Relaxed structures from a DFT study of Lu in place of Al at the 180° domain wall on (21-30) in wurtzite AlN

They can include metastable forms and reference structures, such as a clean host or a free molecule. Learned potentials proposed many of the starting structures, and made any amorphous part.

The defect with the wall at one place (Al107LuN108), relaxed in r2SCAN+rVV10:
216
Lattice="9.9454 0 0 0 8.2116 0 -0.0002 2.931 27.5021" pbc="T T T"
N 2.647 0.241 0.375
N 7.619 0.241 0.374
Al 4.561 0.252 0.381
Al 9.533 0.252 0.379
N 0.16 1.982 0.711
Al 2.074 1.97 0.716
N 5.132 1.983 0.713
Al 7.047 1.97 0.715
N 2.643 5.528 1.394
Al 4.562 5.53 1.403
N 7.615 5.527 1.394
Al 9.534 5.53 1.399
N 0.173 7.277 1.705
Al 2.059 7.272 1.698
N 5.146 7.278 1.708
Al 7.031 7.272 1.698
N 2.656 2.59 2.385
Al 4.546 2.588 2.38
N 7.629 2.59 2.385
Al 9.518 2.588 2.377
N 0.171 4.34 2.716
Al 2.061 4.346 2.714
N 5.143 4.34 2.722
Al 7.033 4.346 2.715
N 2.651 7.866 3.394
Al 4.547 7.868 3.4
N 7.624 7.866 3.394
Al 9.52 7.868 3.396
N 0.165 1.412 3.728
Al 2.062 1.411 3.734
N 5.138 1.413 3.735
Al 7.035 1.411 3.735
N 2.652 4.931 4.408
Al 4.547 4.931 4.413
N 7.623 4.931 4.409
Al 9.519 4.931 4.403
N 0.164 6.688 4.741
Al 2.063 6.69 4.744
N 5.137 6.69 4.747
Al 7.035 6.69 4.745
N 2.651 1.998 5.424
Al 4.548 1.998 5.426
N 7.623 1.998 5.425
Al 9.521 1.997 5.417
N 0.166 3.755 5.742
Al 2.062 3.757 5.756
N 5.137 3.756 5.761
Al 7.032 3.757 5.758
N 2.65 7.277 6.437
Al 4.547 7.277 6.44
N 7.622 7.276 6.439
Al 9.52 7.276 6.433
N 0.165 0.821 6.765
Al 2.061 0.824 6.775
N 5.136 0.824 6.779
Al 7.033 0.824 6.776
N 2.654 4.345 7.444
N 7.619 4.345 7.448
Al 9.516 4.345 7.422
Al 4.548 4.344 7.451
N 0.164 6.094 7.778
Al 2.062 6.1 7.787
N 5.136 6.102 7.793
Al 7.031 6.102 7.79
N 2.647 1.412 8.47
Al 4.545 1.411 8.471
N 7.624 1.41 8.469
Al 9.523 1.407 8.454
N 0.161 3.176 8.754
Al 2.058 3.175 8.794
N 5.139 3.17 8.804
Al 7.033 3.169 8.801
N 2.65 6.686 9.479
Al 4.547 6.688 9.485
N 7.621 6.684 9.485
Al 9.517 6.673 9.467
N 0.161 8.418 9.786
Al 2.058 8.442 9.818
N 5.137 8.447 9.823
Al 7.032 8.445 9.819
Al 9.52 3.759 10.436
N 2.661 3.776 10.477
Al 4.544 3.769 10.489
N 7.615 3.753 10.501
N 0.154 5.517 10.846
Al 2.059 5.521 10.84
N 5.141 5.521 10.845
Al 7.036 5.517 10.846
N 2.661 9.015 11.513
Al 4.545 9.023 11.519
N 7.612 9.04 11.516
Al 9.518 9.022 11.461
N 0.237 2.525 11.638
Al 2.098 2.571 11.802
Al 6.975 2.581 11.84
N 5.082 2.586 11.851
N 2.657 6.12 12.524
Al 4.543 6.118 12.53
N 7.617 6.1 12.547
Al 9.52 6.164 12.535
N 0.149 7.92 12.875
Al 2.051 7.872 12.878
N 5.142 7.869 12.887
Al 7.035 7.865 12.879
N 2.578 3.174 13.56
Al 4.518 3.172 13.566
N 7.438 3.166 13.558
Lu 9.581 3.166 13.563
N 5.087 4.944 13.904
Al 6.974 4.942 13.909
Al 2.096 4.988 13.92
N 0.238 5.153 13.945
N 2.659 8.417 14.583
Al 4.535 8.435 14.592
N 7.62 8.446 14.583
Al 9.514 8.41 14.629
Al 2.118 1.955 14.947
N 5.053 1.986 14.918
Al 6.972 1.967 14.897
N 0.23 1.847 15.071
N 2.66 5.541 15.61
N 7.606 5.518 15.58
Al 4.56 5.555 15.596
Al 9.528 5.569 15.619
Al 2.058 7.262 15.937
N 5.141 7.281 15.93
Al 7.048 7.259 15.924
N 0.144 7.27 15.983
N 2.221 2.598 16.716
Al 5.205 2.595 16.698
N 7.122 2.569 16.672
Al 0.304 2.575 16.756
Al 2.764 4.331 17.038
N 4.677 4.339 17.025
Al 7.709 4.297 17.014
N 9.63 4.311 17.019
Al 0.26 7.885 17.739
N 2.181 7.88 17.713
Al 5.238 7.873 17.714
N 7.158 7.866 17.702
Al 2.776 9.616 18.036
N 4.656 9.618 18.034
Al 7.732 9.616 18.01
N 9.618 9.624 18.067
Al 0.273 4.933 18.693
N 2.164 4.94 18.703
Al 5.257 4.935 18.695
N 7.146 4.929 18.691
Al 2.762 6.695 19.034
N 4.655 6.686 19.037
Al 7.737 6.687 19.029
N 9.626 6.683 19.047
Al 0.275 10.214 19.743
N 2.172 10.214 19.725
Al 5.251 10.214 19.722
N 7.144 10.211 19.711
N 4.658 3.761 20.048
Al 7.735 3.756 20.049
Al 2.76 3.761 20.053
N 9.631 3.762 20.054
Al 0.275 7.274 20.737
N 2.171 7.278 20.73
Al 5.248 7.276 20.729
N 7.144 7.274 20.724
Al 2.76 9.036 21.07
N 4.658 9.035 21.067
Al 7.731 9.034 21.062
N 9.629 9.031 21.078
Al 0.274 4.346 21.744
N 2.171 4.347 21.743
Al 5.246 4.344 21.74
N 7.143 4.345 21.738
Al 2.76 6.104 22.08
N 4.657 6.102 22.078
Al 7.732 6.103 22.077
N 9.629 6.102 22.083
Al 0.272 9.622 22.765
N 2.171 9.624 22.762
Al 5.245 9.622 22.759
N 7.143 9.623 22.756
Al 2.761 3.172 23.09
N 4.657 3.171 23.09
Al 7.733 3.17 23.087
N 9.629 3.171 23.093
Al 0.273 6.69 23.771
N 2.17 6.688 23.771
Al 5.246 6.689 23.768
N 7.142 6.687 23.768
Al 2.761 8.445 24.106
N 4.657 8.446 24.109
Al 7.733 8.444 24.103
N 9.629 8.445 24.112
Al 0.274 3.756 24.787
N 2.165 3.761 24.78
Al 5.247 3.756 24.785
N 7.138 3.76 24.778
Al 2.762 5.513 25.124
N 4.652 5.511 25.117
Al 7.734 5.513 25.122
N 9.624 5.51 25.119
Al 0.277 9.041 25.806
N 2.162 9.035 25.797
Al 5.249 9.041 25.804
N 7.134 9.035 25.794
Al 2.746 10.783 26.1
N 4.665 10.786 26.107
Al 7.718 10.783 26.099
N 9.637 10.785 26.107
Al 0.261 6.131 26.787
N 2.176 6.118 26.79
Al 5.234 6.131 26.787
N 7.148 6.118 26.789
Al 2.748 7.849 27.122
Al 7.719 7.848 27.121
N 4.661 7.86 27.128
N 9.633 7.86 27.126

The defect with the wall at one place (Al107LuN108), relaxed in r2SCAN+rVV10:
216
Lattice="9.9454 0 0 0 8.2116 0 -0.0002 2.931 27.5021" pbc="T T T"
N 2.646 0.241 0.374
N 7.618 0.241 0.375
Al 4.56 0.252 0.38
Al 9.532 0.253 0.38
N 0.159 1.982 0.711
Al 2.073 1.97 0.715
N 5.131 1.983 0.713
Al 7.045 1.97 0.715
N 2.643 5.528 1.394
Al 4.562 5.53 1.402
N 7.614 5.528 1.394
Al 9.534 5.53 1.4
N 0.173 7.278 1.705
Al 2.058 7.272 1.698
N 5.145 7.278 1.708
Al 7.03 7.272 1.699
N 2.656 2.591 2.384
Al 4.545 2.588 2.38
N 7.628 2.591 2.384
Al 9.518 2.588 2.376
N 0.171 4.341 2.716
Al 2.061 4.346 2.714
N 5.143 4.341 2.722
Al 7.033 4.346 2.715
N 2.652 7.867 3.394
Al 4.547 7.868 3.4
N 7.624 7.867 3.395
Al 9.52 7.868 3.396
N 0.166 1.413 3.728
Al 2.063 1.412 3.734
N 5.138 1.414 3.734
Al 7.035 1.412 3.735
N 2.653 4.932 4.407
Al 4.548 4.931 4.413
N 7.624 4.932 4.409
Al 9.52 4.932 4.403
N 0.165 6.689 4.741
Al 2.064 6.691 4.744
N 5.138 6.69 4.747
Al 7.036 6.691 4.746
N 2.653 1.999 5.424
Al 4.549 1.999 5.425
N 7.624 1.999 5.425
Al 9.522 1.998 5.417
N 0.167 3.756 5.742
Al 2.064 3.759 5.756
N 5.138 3.757 5.761
Al 7.034 3.758 5.758
N 2.652 7.278 6.437
Al 4.549 7.278 6.44
N 7.624 7.278 6.439
Al 9.522 7.277 6.433
N 0.167 0.822 6.765
Al 2.063 0.825 6.775
N 5.138 0.825 6.779
Al 7.035 0.825 6.777
N 2.656 4.346 7.444
N 7.622 4.346 7.449
Al 9.518 4.346 7.422
Al 4.55 4.345 7.451
N 0.166 6.096 7.778
Al 2.064 6.101 7.787
N 5.138 6.103 7.793
Al 7.034 6.103 7.791
N 2.65 1.414 8.47
Al 4.548 1.413 8.471
N 7.627 1.412 8.469
Al 9.526 1.409 8.454
N 0.164 3.178 8.754
Al 2.06 3.176 8.794
N 5.141 3.172 8.804
Al 7.036 3.171 8.803
N 2.653 6.687 9.48
Al 4.55 6.689 9.485
N 7.623 6.686 9.486
Al 9.519 6.675 9.468
N 0.165 8.419 9.785
Al 2.062 8.443 9.816
N 5.141 8.448 9.821
Al 7.035 8.448 9.819
Al 9.523 3.762 10.437
N 2.665 3.777 10.478
Al 4.548 3.771 10.489
N 7.618 3.756 10.503
N 0.158 5.52 10.848
Al 2.062 5.523 10.841
N 5.144 5.523 10.846
Al 7.04 5.52 10.847
N 2.666 9.016 11.51
Al 4.549 9.023 11.516
N 7.617 9.043 11.515
Al 9.521 9.023 11.459
N 0.242 2.526 11.636
Al 2.103 2.571 11.803
Al 6.98 2.583 11.846
N 5.086 2.585 11.85
N 2.659 6.122 12.525
Al 4.547 6.118 12.535
N 7.62 6.106 12.55
Al 9.525 6.165 12.541
N 0.156 7.927 12.876
Al 2.057 7.877 12.877
N 5.147 7.872 12.884
Al 7.04 7.874 12.881
N 2.576 3.165 13.563
Al 4.528 3.17 13.562
N 7.444 3.166 13.562
Lu 9.593 3.159 13.563
N 5.084 4.945 13.908
Al 6.978 4.943 13.903
Al 2.1 4.985 13.914
N 0.235 5.15 13.949
N 2.664 8.421 14.582
Al 4.545 8.429 14.587
Al 9.525 8.406 14.631
N 7.626 8.453 14.585
N 5.091 1.984 14.932
Al 6.979 1.983 14.942
Al 2.102 1.957 14.98
N 0.25 1.85 15.115
N 2.669 5.521 15.63
Al 4.543 5.526 15.628
N 7.623 5.507 15.596
Al 9.514 5.545 15.647
Al 2.062 7.263 15.928
N 5.136 7.268 15.922
Al 7.05 7.262 15.915
N 0.143 7.26 15.978
N 2.668 2.608 16.63
Al 4.565 2.614 16.617
N 7.612 2.583 16.605
Al 9.538 2.579 16.669
N 0.152 4.328 16.95
Al 2.072 4.33 16.944
N 5.144 4.342 16.943
Al 7.054 4.323 16.937
Al 0.26 7.887 17.731
N 2.176 7.874 17.706
Al 5.233 7.871 17.702
N 7.146 7.855 17.698
N 4.673 9.604 18.044
Al 2.757 9.598 18.054
Al 7.702 9.586 18.055
N 9.609 9.598 18.098
Al 0.256 4.94 18.733
N 2.173 4.941 18.72
Al 5.237 4.939 18.724
N 7.157 4.934 18.716
Al 2.76 6.685 19.026
N 4.648 6.687 19.031
Al 7.736 6.681 19.027
N 9.621 6.686 19.046
Al 0.273 10.211 19.736
N 2.165 10.215 19.721
Al 5.245 10.211 19.715
N 7.13 10.213 19.723
Al 2.758 3.761 20.044
N 4.649 3.755 20.047
Al 7.731 3.756 20.046
N 9.622 3.754 20.059
Al 0.272 7.279 20.736
N 2.168 7.279 20.725
Al 5.244 7.279 20.726
N 7.14 7.277 20.722
Al 2.757 9.035 21.07
N 4.652 9.035 21.067
Al 7.729 9.034 21.07
N 9.626 9.034 21.082
Al 0.271 4.344 21.748
N 2.167 4.344 21.74
Al 5.243 4.342 21.741
N 7.139 4.343 21.739
Al 2.756 6.103 22.075
N 4.654 6.101 22.074
Al 7.727 6.102 22.075
N 9.625 6.101 22.081
Al 0.269 9.622 22.767
N 2.167 9.624 22.76
Al 5.241 9.621 22.758
N 7.139 9.623 22.759
Al 2.757 3.172 23.089
N 4.653 3.17 23.09
Al 7.729 3.171 23.089
N 9.626 3.17 23.095
Al 0.27 6.689 23.769
N 2.167 6.687 23.767
Al 5.243 6.689 23.765
N 7.139 6.687 23.767
Al 2.759 8.444 24.104
N 4.654 8.445 24.108
Al 7.73 8.444 24.104
N 9.626 8.445 24.113
Al 0.272 3.756 24.788
N 2.163 3.761 24.78
Al 5.245 3.755 24.785
N 7.135 3.761 24.78
Al 2.76 5.513 25.122
N 4.649 5.511 25.116
Al 7.732 5.513 25.122
N 9.622 5.511 25.118
Al 0.275 9.04 25.806
N 2.16 9.035 25.796
Al 5.247 9.04 25.803
N 7.132 9.035 25.795
Al 2.744 10.783 26.099
N 4.663 10.785 26.107
Al 7.716 10.783 26.099
N 9.636 10.785 26.108
Al 0.26 6.131 26.786
N 2.174 6.119 26.788
Al 5.232 6.131 26.785
N 7.146 6.118 26.788
Al 2.746 7.849 27.122
Al 7.718 7.848 27.121
N 4.66 7.86 27.127
N 9.631 7.859 27.127
